Relaxed structures: Cmcm TiSi2(001) on Cmcm CrB(111)

3 cells of TiSi2(001) on 4 of CrB(111), with [3-10] along [10-1]; the film is strained by −3.0% and −4.4% in the plane and +2.3% along its normal. The learned potential PET-MAD placed the film on the substrate, for up to three pairs of terminations. DFT then relaxed up to 6 Å on each side of the interface, with the rest of the substrate held and the rest of the film rigid, and the same atoms of each slab alone.

The interface (48 B, 48 Cr, 42 Si and 21 Ti atoms), relaxed in r2SCAN+rVV10:
159
Lattice="-8.2071 0 0 -2.0475 -8.0559 0 0 0 38.4" pbc="T T F"
B -5.651 -4.721 7.579
B -1.548 -4.721 7.579
B -6.679 -0.693 7.579
B -2.576 -0.693 7.579
Cr -7.744 -4.177 7.893
Cr -3.64 -4.177 7.893
Cr -4.668 -0.149 7.893
Cr -0.565 -0.149 7.893
B -6.697 -6.008 8.047
B -2.594 -6.008 8.047
B -7.725 -1.98 8.047
B -3.622 -1.98 8.047
Cr -8.756 -6.669 8.176
Cr -4.652 -6.669 8.176
Cr -5.68 -2.641 8.176
Cr -1.577 -2.641 8.176
B -7.683 -5.365 9.537
B -3.579 -5.365 9.537
B -4.607 -1.337 9.537
B -0.503 -1.337 9.537
Cr -5.658 -4.732 9.733
Cr -1.555 -4.732 9.733
Cr -6.686 -0.704 9.733
Cr -2.583 -0.704 9.733
Cr -6.671 -7.201 10.057
Cr -2.567 -7.201 10.057
Cr -7.699 -3.173 10.057
Cr -3.595 -3.173 10.057
B -8.731 -6.581 10.254
B -4.628 -6.581 10.254
B -5.656 -2.553 10.254
B -1.552 -2.553 10.254
B -5.648 -5.868 11.51
B -1.545 -5.868 11.51
B -6.676 -1.84 11.51
B -2.573 -1.84 11.51
Cr -7.7 -5.26 11.668
Cr -3.597 -5.26 11.668
Cr -4.625 -1.232 11.668
Cr -0.521 -1.232 11.668
Cr -8.727 -7.716 12.069
Cr -4.624 -7.716 12.069
Cr -5.652 -3.688 12.069
Cr -1.548 -3.688 12.069
B -6.676 -7.11 12.228
B -2.572 -7.11 12.228
B -7.704 -3.083 12.228
B -3.6 -3.083 12.228
B -7.7 -6.389 13.479
B -3.596 -6.389 13.479
B -8.727 -2.361 13.479
B -4.624 -2.361 13.479
Cr -5.648 -5.783 13.639
Cr -1.544 -5.783 13.639
Cr -6.676 -1.755 13.639
Cr -2.572 -1.755 13.639
Cr -7.713 -4.203 14.07
Cr -3.613 -4.202 14.057
Cr -4.638 -0.177 14.082
Cr -0.534 -0.178 14.084
B -8.733 -7.633 14.229
B -4.633 -7.626 14.215
B -5.662 -3.584 14.207
B -1.551 -3.605 14.213
B -2.574 -2.876 15.444
B -9.751 -6.916 15.49
B -5.657 -6.915 15.481
B -6.675 -2.874 15.476
Cr -7.704 -6.311 15.646
Cr -3.602 -6.31 15.631
Cr -8.732 -2.272 15.646
Cr -4.631 -2.269 15.644
Cr -5.64 -4.729 15.965
Cr -1.549 -4.737 16.022
Cr -2.582 -0.701 16.028
Cr -6.67 -0.712 16.073
B -7.721 -4.099 16.199
B -3.608 -4.108 16.165
B -4.641 -0.093 16.241
B -0.538 -0.087 16.217
B -3.615 -7.454 17.544
B -4.584 -3.423 17.544
Cr -2.542 -2.816 17.515
B -7.706 -7.475 17.583
Cr -9.75 -6.858 17.637
Cr -5.657 -6.832 17.642
B -8.72 -3.411 17.588
Cr -6.624 -2.823 17.602
Cr -3.616 -5.292 17.864
Cr -7.716 -5.246 17.872
Cr -0.534 -1.245 17.948
B -5.663 -4.717 17.97
Cr -4.573 -1.255 18.021
B -2.568 -0.675 18.147
B -1.591 -4.713 18.177
B -6.673 -0.724 18.259
Si -6.588 -7.535 19.793
Si -2.386 -2.105 19.769
Si -9.461 -7.781 19.947
Ti -3.79 -7.533 19.934
Si -5.422 -2.455 19.916
Si -8.587 -5.131 20.028
Si -3.102 -4.982 20.035
Ti -7.959 -2.418 20.002
Ti -5.868 -5.045 20.062
Si -4.37 -3.792 21.725
Si -1.213 -1.292 21.738
Si -6.458 -1.177 21.738
Ti -3.883 -1.248 21.738
Si -5.316 -6.752 21.773
Si -2.321 -6.506 21.79
Si -7.373 -4.052 21.801
Ti -1.782 -3.929 21.841
Ti -7.95 -6.708 21.861
Si -9.469 -7.848 23.591
Si -6.488 -7.671 23.611
Ti -3.824 -7.693 23.605
Si -3.311 -5.134 23.582
Si -8.559 -4.983 23.624
Ti -5.871 -5.013 23.596
Si -5.367 -2.455 23.573
Ti -7.943 -2.326 23.598
Si -2.411 -2.248 23.582
Ti -7.972 -6.66 25.418
Si -5.299 -6.699 25.418
Si -2.333 -6.527 25.417
Si -7.353 -4.013 25.418
Ti -1.818 -3.974 25.418
Si -4.386 -3.841 25.417
Ti -3.871 -1.289 25.418
Si -1.199 -1.328 25.418
Si -6.44 -1.156 25.417
Si -9.467 -7.837 27.205
Si -6.508 -7.659 27.205
Ti -3.819 -7.692 27.202
Si -3.313 -5.152 27.205
Si -8.561 -4.974 27.205
Ti -5.872 -5.007 27.202
Si -5.366 -2.466 27.205
Ti -7.926 -2.322 27.202
Si -2.408 -2.289 27.205
Si -5.31 -6.712 29.022
Ti -7.961 -6.647 28.99
Si -2.32 -6.519 29.042
Si -7.364 -4.026 29.022
Ti -1.807 -3.962 28.99
Si -4.373 -3.833 29.042
Ti -3.86 -1.277 28.99
Si -1.21 -1.341 29.022
Si -6.426 -1.148 29.042
Si -9.404 -7.805 30.813
Ti -3.822 -7.694 30.775
Si -3.25 -5.12 30.813
Ti -5.876 -5.009 30.775
Si -5.303 -2.434 30.813
Ti -7.929 -2.324 30.775
Si -6.45 -7.585 30.928
Si -8.503 -4.899 30.928
Si -2.349 -2.214 30.928

The strained slab of Cmcm TiSi2(001) alone (42 Si and 21 Ti atoms), relaxed in r2SCAN+rVV10:
63
Lattice="-8.2071 0 0 -2.0475 -8.0559 0 0 0 25.6" pbc="T T F"
Si -9.468 -7.84 7.347
Si -6.532 -7.624 7.265
Si -3.314 -5.155 7.347
Si -8.585 -4.938 7.265
Si -5.367 -2.47 7.347
Si -2.431 -2.253 7.265
Ti -3.892 -7.718 7.395
Ti -5.945 -5.033 7.395
Ti -7.998 -2.348 7.395
Si -2.384 -6.544 9.123
Si -4.437 -3.859 9.123
Si -6.49 -1.174 9.123
Ti -8.018 -6.663 9.194
Si -5.381 -6.74 9.156
Si -7.434 -4.055 9.156
Ti -1.865 -3.978 9.194
Si -1.28 -1.369 9.156
Ti -3.918 -1.293 9.194
Si -9.526 -7.856 10.967
Si -6.57 -7.678 10.995
Ti -3.891 -7.721 10.982
Si -3.372 -5.171 10.967
Si -8.624 -4.993 10.995
Ti -5.944 -5.035 10.982
Si -5.425 -2.486 10.967
Ti -7.997 -2.35 10.982
Si -2.47 -2.308 10.995
Ti -8.037 -6.682 12.802
Si -5.364 -6.721 12.802
Si -2.398 -6.55 12.801
Si -7.417 -4.036 12.802
Ti -1.883 -3.997 12.802
Si -4.451 -3.864 12.801
Si -1.263 -1.351 12.802
Ti -3.936 -1.312 12.802
Si -6.504 -1.179 12.801
Si -9.531 -7.86 14.589
Si -6.573 -7.682 14.589
Ti -3.884 -7.715 14.586
Si -3.378 -5.175 14.589
Si -8.626 -4.997 14.589
Ti -5.937 -5.03 14.586
Si -5.431 -2.489 14.589
Ti -7.99 -2.345 14.586
Si -2.472 -2.312 14.589
Ti -8.025 -6.67 16.374
Si -5.375 -6.734 16.407
Si -2.384 -6.542 16.426
Si -7.428 -4.049 16.407
Ti -1.872 -3.985 16.374
Si -4.437 -3.856 16.426
Si -1.274 -1.364 16.407
Ti -3.925 -1.3 16.374
Si -6.491 -1.171 16.426
Si -9.469 -7.828 18.197
Ti -3.887 -7.717 18.159
Si -3.315 -5.142 18.197
Ti -5.94 -5.032 18.159
Si -5.368 -2.457 18.197
Ti -7.993 -2.346 18.159
Si -6.515 -7.607 18.313
Si -8.568 -4.922 18.313
Si -2.414 -2.237 18.313
